Relaxed point defects in Co6GeB2 (Immm)

Each is one defect in a periodic cell, named by the atoms that it adds and removes. Nearby atoms may have rearranged, and its site needn't be the most stable one. Unless it was free, the lattice is the bulk crystal's, which may come from another functional.

One interstitial H atom (B8Co24Ge4H, net moment 28.2 μB), relaxed in r2SCAN with the lattice free:
37
Lattice="-6.672 0.0035 -0.008 -6.6685 -6.8568 -0.014 -6.6631 0.0101 7.586" pbc="T T T"
Co -11.354 -5.576 0.027
Co -8.62 -5.567 0.006
B -6.68 -4.409 -0.008
Ge -9.989 -3.439 0.007
B -6.657 -2.451 0.004
Co -4.691 -1.319 0.019
Co -1.945 -1.322 0.005
Ge -6.659 -0.015 -0.006
B -3.301 -0.044 0.904
Co -7.961 -3.423 1.399
Co -5.364 -3.427 1.39
Co -13.367 -5.467 1.791
Co -6.65 -1.403 1.822
H -11.654 -5.15 1.9
Co -9.94 -4.833 2.008
Co -9.989 -2.04 1.992
Co -8.678 -0.02 2.415
Co -4.603 -0.02 2.431
B -6.666 -3.403 2.917
B -9.956 -5.894 3.816
Co -11.954 -4.724 3.773
Co -8.016 -4.736 3.801
Ge -9.98 -3.428 3.819
Co -11.948 -2.124 3.794
Co -8.022 -2.124 3.816
B -9.982 -0.992 3.809
Ge -6.65 -0.004 3.807
B -13.316 -3.43 4.682
Co -8.674 -0.006 5.208
Co -4.623 -0.003 5.211
Co -9.987 -4.843 5.619
Co -9.987 -2.024 5.622
Co -13.312 -5.45 5.774
Co -6.643 -1.412 5.786
Co -14.628 -3.427 6.191
Co -12.007 -3.433 6.196
B -9.986 -0.002 6.718
